Relaxed structures: Fm-3m NdS(100) on Cmce BaB2Se6(001)

8 cells of NdS(100) on 3 of BaB2Se6(001), with [010] along [100]; the film is strained by +0.7% and −1.6% in the plane and +0.3% along its normal. The learned potential PET-MAD placed the film on the substrate, for up to three pairs of terminations. DFT then relaxed up to 6 Å on each side of the interface, with the rest of the substrate held and the rest of the film rigid, and the same atoms of each slab alone.

The interface (24 B, 12 Ba, 40 Nd, 40 S and 72 Se atoms), relaxed in r2SCAN+rVV10:
188
Lattice="9.3212 6.3585 0 -11.1669 6.3585 0 0 0 48" pbc="T T F"
Se -2.694 3.942 7.345
Se 4.135 3.942 7.345
Se -0.202 10.3 7.345
Se 0.425 3.172 7.705
Se -7.452 7.116 7.71
Se -0.622 7.116 7.71
Se 6.207 7.116 7.71
Se -3.913 9.531 7.705
Se 2.917 9.531 7.705
B -3.262 2.515 8.714
B 3.567 2.515 8.714
B -1.158 3.95 8.712
B 5.671 3.95 8.712
B -0.77 8.874 8.714
B 1.333 10.308 8.712
Ba -0.023 0.021 9.079
Ba -4.36 6.38 9.079
Ba 2.469 6.38 9.079
Se -5.031 2.913 9.633
Se 1.799 2.913 9.633
Se -7.719 5.74 9.637
Se -0.89 5.74 9.637
Se 5.94 5.74 9.637
Se -2.539 9.272 9.633
Se -1.85 2.708 10.241
Se -6.187 9.066 10.241
Se 0.642 9.066 10.241
Se -3.898 5.715 12.471
Se 2.931 5.715 12.471
Se -1.407 12.073 12.471
Se 1.148 2.506 12.936
Se -7.089 6.204 12.936
Se -0.26 6.204 12.936
Se 6.569 6.204 12.936
Se -3.189 8.864 12.936
Se 3.64 8.864 12.936
B 1.059 0.722 13.91
Ba -2.169 3.179 13.91
Ba 4.661 3.179 13.91
B -5.397 5.636 13.91
B 1.433 5.636 13.91
B 8.262 5.636 13.91
B -3.278 7.081 13.91
B 3.551 7.081 13.91
Ba 0.323 9.538 13.91
Se -5.486 3.853 14.884
Se 1.344 3.853 14.884
Se -8.415 6.513 14.884
Se -1.586 6.513 14.884
Se 5.244 6.513 14.884
Se -2.994 10.211 14.884
Se -0.439 0.644 15.348
Se -4.777 7.002 15.348
Se 2.053 7.002 15.348
Se -2.608 3.823 17.621
Se 4.221 3.823 17.621
Se -0.116 10.182 17.621
Se 0.583 3.334 18.085
Se -7.654 7.032 18.085
Se -0.825 7.032 18.085
Se 6.004 7.032 18.085
Se -3.754 9.693 18.085
Se 3.075 9.693 18.085
Ba 0 0 19.059
B -3.228 2.457 19.059
B 3.602 2.457 19.059
B -1.11 3.902 19.059
B 5.72 3.902 19.059
Ba -4.337 6.359 19.059
Ba 2.492 6.358 19.059
B -0.736 8.815 19.059
B 1.382 10.26 19.059
Se -4.921 3.025 20.033
Se 1.909 3.025 20.033
Se -7.85 5.685 20.033
Se -1.021 5.685 20.033
Se 5.809 5.685 20.033
Se -2.429 9.383 20.033
Se -1.73 2.535 20.498
Se -6.067 8.894 20.498
Se 0.762 8.894 20.498
Se 2.091 6.134 22.286
Se -4.607 5.874 22.59
Se 8.863 6.426 22.956
Se -8.411 6.377 23.137
Ba -4.121 9.901 23.199
Ba 0.66 3.271 23.266
Se 5.12 6.903 23.283
Ba 2.698 9.318 23.468
Se -1.313 6.077 23.638
B 3.413 5.913 23.675
Se -0.875 9.268 23.684
B -3.199 5.477 23.794
B -10.127 6.263 24.278
B -7.12 6.66 24.593
B -1.182 7.691 24.986
Se -6.429 8.368 25.094
Se 2.885 4.828 25.198
B 5.873 7.233 25.171
Se -2.023 2.441 25.31
Se -3.717 4.226 25.307
Se -0.898 10.873 25.458
Se 1.167 1.361 25.807
Se 6.563 5.357 25.759
Se -6.73 5.221 25.877
Se -3.018 8.064 25.863
Se 0.586 7.543 26.006
Se 4.261 7.808 26.257
Nd 4.317 5.286 27.73
Nd -7.555 7.449 27.678
Nd 1.028 9.846 27.824
Nd -2.921 10.566 27.81
Nd -0.357 1.917 28.206
Nd -3.577 6.673 28.358
Nd 0.375 5.988 28.52
S 2.063 3.547 28.593
S -1.901 4.331 28.619
S -5.287 9.077 28.632
Nd -4.239 2.743 28.676
S -9.875 5.794 28.693
S -5.941 5.084 28.849
S 6.714 6.66 28.802
S -1.266 8.375 28.823
S 2.636 7.567 28.859
S -0.293 1.925 31.391
S -3.569 6.695 31.423
S -4.257 2.72 31.541
Nd 2.032 3.514 31.5
Nd -1.923 4.312 31.548
S 4.356 5.108 31.477
Nd -9.854 5.882 31.531
S 0.398 5.9 31.478
S -7.535 7.482 31.47
Nd -5.215 9.081 31.507
S 1.093 9.867 31.508
S -2.872 10.656 31.475
Nd -5.9 5.107 31.607
Nd 6.7 6.69 31.583
Nd 2.73 7.481 31.608
Nd -1.243 8.286 31.589
Nd -0.316 1.925 34.417
Nd -4.272 2.719 34.417
S 2.015 3.514 34.417
S -1.942 4.309 34.417
S -5.899 5.104 34.417
Nd 4.345 5.104 34.417
S -9.856 5.899 34.417
Nd 0.388 5.899 34.417
Nd -3.569 6.694 34.417
S 6.675 6.694 34.417
Nd -7.526 7.488 34.417
S 2.718 7.488 34.417
S -1.238 8.283 34.417
S -5.195 9.078 34.417
Nd 1.092 9.873 34.417
Nd -2.865 10.668 34.417
S -0.315 1.931 37.361
S -4.272 2.726 37.361
Nd 2.016 3.521 37.377
Nd -1.941 4.315 37.377
Nd -5.898 5.11 37.377
S 4.345 5.111 37.361
Nd -9.855 5.905 37.377
S 0.388 5.905 37.361
S -3.568 6.7 37.361
Nd 6.676 6.7 37.377
S -7.525 7.495 37.361
Nd 2.719 7.495 37.377
Nd -1.237 8.29 37.377
Nd -5.194 9.084 37.377
S 1.092 9.879 37.361
S -2.865 10.674 37.361
Nd -0.314 1.933 40.195
Nd -4.271 2.728 40.195
Nd 4.347 5.112 40.195
Nd 0.39 5.907 40.195
Nd -3.567 6.702 40.195
Nd -7.524 7.497 40.195
Nd 1.094 9.881 40.195
Nd -2.863 10.676 40.195
S 2.018 3.522 40.458
S -1.939 4.317 40.458
S -5.896 5.112 40.458
S -9.853 5.907 40.458
S 6.678 6.702 40.458
S 2.721 7.496 40.458
S -1.235 8.291 40.458
S -5.192 9.086 40.458

The strained slab of Fm-3m NdS(100) alone (40 Nd and 40 S atoms), relaxed in r2SCAN+rVV10:
80
Lattice="9.3212 6.3585 0 -11.1669 6.3585 0 0 0 25.6" pbc="T T F"
S 2.009 3.435 6.89
S -1.948 4.23 6.89
S -5.905 5.025 6.89
S -9.862 5.82 6.89
S 6.669 6.614 6.89
S 2.712 7.409 6.89
S -1.244 8.204 6.89
S -5.201 8.999 6.89
Nd -0.322 1.845 7.241
Nd -4.279 2.64 7.241
Nd 4.339 5.025 7.241
Nd 0.382 5.82 7.241
Nd -3.575 6.614 7.241
Nd -7.532 7.409 7.241
Nd 1.086 9.794 7.241
Nd -2.871 10.588 7.241
Nd 2.009 3.434 9.865
Nd -1.948 4.229 9.865
Nd -5.905 5.023 9.866
Nd -9.862 5.818 9.865
Nd 6.67 6.613 9.865
Nd 2.713 7.408 9.865
Nd -1.244 8.203 9.865
Nd -5.201 8.997 9.865
S -0.321 1.844 9.991
S -4.278 2.639 9.991
S 4.339 5.023 9.991
S 0.382 5.818 9.991
S -3.575 6.613 9.991
S -7.531 7.408 9.991
S 1.086 9.792 9.991
S -2.871 10.587 9.991
Nd -0.321 1.841 12.803
Nd -4.278 2.636 12.803
S 2.01 3.43 12.803
S -1.947 4.225 12.803
S -5.904 5.02 12.803
Nd 4.34 5.02 12.803
S -9.861 5.815 12.803
Nd 0.383 5.815 12.803
Nd -3.574 6.61 12.803
S 6.67 6.61 12.803
Nd -7.531 7.404 12.803
S 2.713 7.404 12.803
S -1.244 8.199 12.803
S -5.2 8.994 12.803
Nd 1.087 9.789 12.803
Nd -2.87 10.584 12.803
S -0.32 1.847 15.746
S -4.277 2.642 15.746
S 4.34 5.027 15.746
S 0.383 5.821 15.746
S -3.573 6.616 15.746
S -7.53 7.411 15.746
S 1.087 9.796 15.746
S -2.87 10.59 15.746
Nd 2.011 3.437 15.763
Nd -1.946 4.231 15.763
Nd -5.903 5.026 15.763
Nd -9.86 5.821 15.763
Nd 6.671 6.616 15.763
Nd 2.714 7.411 15.763
Nd -1.243 8.206 15.763
Nd -5.199 9 15.763
Nd -0.319 1.849 18.58
Nd -4.276 2.644 18.58
Nd 4.342 5.028 18.58
Nd 0.385 5.823 18.58
Nd -3.572 6.618 18.58
Nd -7.529 7.413 18.58
Nd 1.089 9.797 18.58
Nd -2.868 10.592 18.58
S 2.013 3.438 18.843
S -1.944 4.233 18.843
S -5.901 5.028 18.843
S -9.858 5.823 18.843
S 6.673 6.618 18.843
S 2.716 7.412 18.843
S -1.241 8.207 18.843
S -5.197 9.002 18.843
